Relaxed surfaces of SiAs2CdZnS (Cmc21)

Miller indices refer to the conventional cell with roughly a = 4.0 Å, b = 20.6 Å, c = 6.5 Å. A slab's termination, or an adsorbate's site, needn't be the most stable one. Unless it was free, the lattice is the bulk crystal's, which may come from another functional.

A (010) slab (4 As, 2 Cd, 2 S, 2 Si and 2 Zn atoms), relaxed in r2SCAN with the first 4 atoms held:
12
Lattice="3.8939 0 0 0 6.5861 0 0 0 22.6005" pbc="T T F"
As 1.947 1.035 10.584
Si 1.947 3.375 10.727
Cd 0 0.014 11.989
As 0 3.981 12.005
As 0 0.512 7.012
Cd 0 2.978 7.657
Si 1.947 0.125 8.41
As 1.947 4.355 8.613
Zn 0 3.2 14.385
S 0 0.769 14.486
Zn 1.947 6.165 14.875
S 1.947 3.998 15.37

A (110) slab (12 As, 6 Cd, 6 S, 6 Si and 6 Zn atoms), relaxed in r2SCAN:
36
Lattice="6.5861 0 0 0 10.7246 0 0 0 24.9995" pbc="T T F"
As 3.805 2.603 7.04
Cd 6.252 3.103 7.552
S 0.838 5.267 7.704
Zn 2.93 4.523 8.162
As 4.371 9.752 8.153
As 1.113 0.968 8.434
Si 3.481 1.141 8.804
Si 6.462 9.88 9.034
Zn 6.466 5.757 9.735
S 4.106 5.673 9.807
Cd 3.401 8.151 9.989
As 0.757 8.069 10.221
Cd 0.107 1.941 10.843
As 4.039 1.979 10.989
S 0.822 4.378 11.43
Zn 3.197 4.311 11.502
As 4.357 8.98 12.315
Si 0.135 8.935 12.361
Si 3.428 0.376 12.639
As 1.064 0.331 12.685
Zn 6.49 5 13.498
S 4.115 4.933 13.57
As 0.746 7.332 14.011
Cd 3.4 7.37 14.157
As 4.05 1.242 14.779
Cd 0.108 1.16 15.01
S 0.813 3.638 15.193
Zn 3.173 3.554 15.264
Si 3.169 10.156 15.965
Si 0.187 8.17 16.195
As 4.407 8.343 16.566
Zn 6.223 4.788 16.838
As 1.078 10.284 16.846
S 4.131 4.043 17.295
Cd 2.959 6.208 17.448
As 0.512 6.707 17.96

A (130) slab (12 As, 6 Cd, 6 S, 6 Si and 6 Zn atoms), relaxed in r2SCAN:
36
Lattice="6.5861 0 0 0 12.0558 0 0 0 22.482" pbc="T T F"
As 4.342 3.006 7.017
As 3.768 6.813 7.13
S 4.055 10.627 7.229
Cd 6.238 6.972 7.696
Si 6.428 2.848 7.892
As 1.118 4.735 7.865
Zn 6.138 10.793 7.926
Cd 3.457 0.818 8.212
Si 3.477 4.833 8.292
As 0.792 0.783 8.474
Zn 3.283 8.802 8.48
S 0.838 9.017 8.583
Cd 0.123 4.892 10.454
As 4.056 4.885 10.606
As 4.36 0.955 10.724
S 4.131 8.837 10.725
Si 0.139 0.911 10.791
Zn 6.495 8.891 10.765
Si 3.432 2.862 11.691
Zn 3.202 6.938 11.717
As 1.067 2.818 11.758
S 0.838 6.992 11.757
As 0.763 10.944 11.876
Cd 3.416 10.937 12.028
S 4.131 6.812 13.899
As 4.085 2.99 14.008
Zn 6.576 7.027 14.002
Si 0.184 10.996 14.19
Cd 0.164 2.955 14.27
Si 3.135 0.925 14.59
Zn 2.845 5.036 14.556
As 4.411 11.094 14.617
Cd 2.945 8.857 14.786
S 0.762 5.201 15.253
As 0.475 9.015 15.352
As 1.049 0.767 15.465

A (150) slab (16 As, 8 Cd, 8 S, 8 Si and 8 Zn atoms), relaxed in r2SCAN with the first 18 atoms held:
48
Lattice="6.5861 0 0 0 14.3524 0 0 0 25.5864" pbc="T T F"
Cd 0.014 0.436 11.009
As 3.981 0.449 11.02
As 1.035 12.436 11.487
Si 3.375 12.541 11.584
S 4.057 4.189 11.823
Zn 6.415 4.271 11.899
Zn 3.122 2.158 12.597
S 0.764 2.24 12.674
Si 0.082 8.24 12.913
As 4.328 8.345 13.01
As 0.688 5.98 13.476
Cd 3.307 5.993 13.488
Cd 0.014 12.148 13.87
As 3.981 12.16 13.881
As 1.035 9.795 14.348
Si 3.375 9.9 14.445
S 4.057 1.548 14.684
Zn 6.415 1.63 14.76
As 4.337 13.929 6.993
As 0.559 11.204 7.717
As 3.687 3.108 7.925
Si 6.398 13.41 7.858
Cd 3.058 11.914 7.984
As 1.045 0.884 8.392
Cd 6.162 3.084 8.498
Si 3.429 0.957 8.723
S 4.005 6.796 8.926
Zn 6.102 6.772 9.618
Zn 3.205 4.725 9.663
S 0.772 4.87 9.833
Si 0.053 10.881 10.038
As 4.278 10.98 10.101
As 0.699 8.642 10.629
Cd 3.331 8.56 10.565
Zn 3.138 13.89 15.468
S 0.766 13.954 15.517
Si 0.14 5.464 15.765
Cd 2.883 3.34 16.028
As 4.346 5.535 16.08
As 0.392 3.287 16.508
Si 3.084 7.308 16.693
As 4.028 9.461 16.709
Cd 0.123 9.253 16.792
Zn 6.209 12.841 17.182
As 1 6.88 17.49
S 4.028 13.307 17.534
Zn 2.826 11.406 17.664
S 0.703 11.231 18.318

A (150) slab (32 As, 16 Cd, 16 S, 16 Si and 16 Zn atoms), relaxed in r2SCAN with the first 44 atoms held:
96
Lattice="6.5861 0 0 0 28.7048 0 0 0 26.6764" pbc="T T F"
S 0.764 12.805 10.902
S 0.764 27.157 10.902
Si 0.082 4.452 11.141
Si 0.082 18.804 11.141
As 4.328 4.557 11.238
As 4.328 18.909 11.238
As 0.688 2.192 11.705
Cd 3.307 2.205 11.717
As 0.688 16.545 11.705
Cd 3.307 16.557 11.717
Cd 0.014 8.36 12.099
As 3.981 8.372 12.11
Cd 0.014 22.712 12.099
As 3.981 22.724 12.11
As 1.035 6.007 12.577
As 1.035 20.36 12.577
Si 3.375 6.112 12.674
Si 3.375 20.465 12.674
S 4.057 12.112 12.913
S 4.057 26.464 12.913
Zn 6.415 12.195 12.989
Zn 6.415 26.547 12.989
Zn 3.122 10.081 13.687
Zn 3.122 24.433 13.687
S 0.764 10.164 13.764
S 0.764 24.516 13.764
Si 0.082 1.811 14.003
Si 0.082 16.163 14.003
As 4.328 1.916 14.1
As 4.328 16.268 14.1
As 0.688 13.904 14.566
Cd 3.307 13.916 14.578
As 0.688 28.256 14.566
Cd 3.307 28.268 14.578
Cd 0.014 5.718 14.96
As 3.981 5.731 14.971
Cd 0.014 20.071 14.96
As 3.981 20.083 14.971
As 1.035 3.366 15.438
As 1.035 17.719 15.438
Si 3.375 3.471 15.535
Si 3.375 17.824 15.535
S 4.057 9.471 15.774
S 4.057 23.823 15.774
S 3.996 17.426 7.283
Zn 6.122 17.277 7.934
As 4.351 7.469 8.099
S 0.739 15.379 8.059
As 4.286 21.788 8.091
Zn 2.926 15.817 8.436
As 0.58 4.765 8.817
Cd 3.417 19.412 8.784
As 0.735 19.23 8.877
Si 6.372 21.379 8.889
Si 6.421 6.971 8.952
As 3.714 11.017 8.993
As 3.684 25.356 9.015
Cd 3.084 5.453 9.114
As 1.058 8.803 9.485
As 1.043 23.155 9.506
Cd 6.191 11.016 9.566
Cd 6.158 25.355 9.589
Si 3.44 8.87 9.806
Si 3.425 23.199 9.815
S 3.964 0.398 10.063
S 4.046 14.696 10.104
Zn 6.411 14.814 10.12
Zn 6.071 0.333 10.695
Zn 3.202 26.999 10.743
Zn 3.141 12.554 10.763
Zn 6.495 9.629 15.934
Zn 6.434 24.074 15.913
Zn 2.778 7.59 15.981
S 0.671 7.525 16.613
Zn 3.118 21.814 16.557
S 0.753 21.932 16.573
Si 0.132 13.429 16.861
Si 0.147 27.758 16.87
Cd 2.865 11.273 17.088
Cd 2.898 25.612 17.11
As 4.336 13.473 17.171
As 4.351 27.825 17.191
Cd 6.377 2.47 17.562
Si 3.128 0.952 17.724
As 0.391 11.272 17.661
As 0.421 25.611 17.683
Si 3.079 15.249 17.788
As 4.028 17.398 17.799
As 3.873 3.158 17.86
Cd 0.124 17.216 17.892
Zn 6.219 20.811 18.24
As 1.058 0.454 18.577
As 0.993 14.84 18.585
S 4.032 21.249 18.618
Zn 2.829 19.351 18.743
S 0.703 19.202 19.393
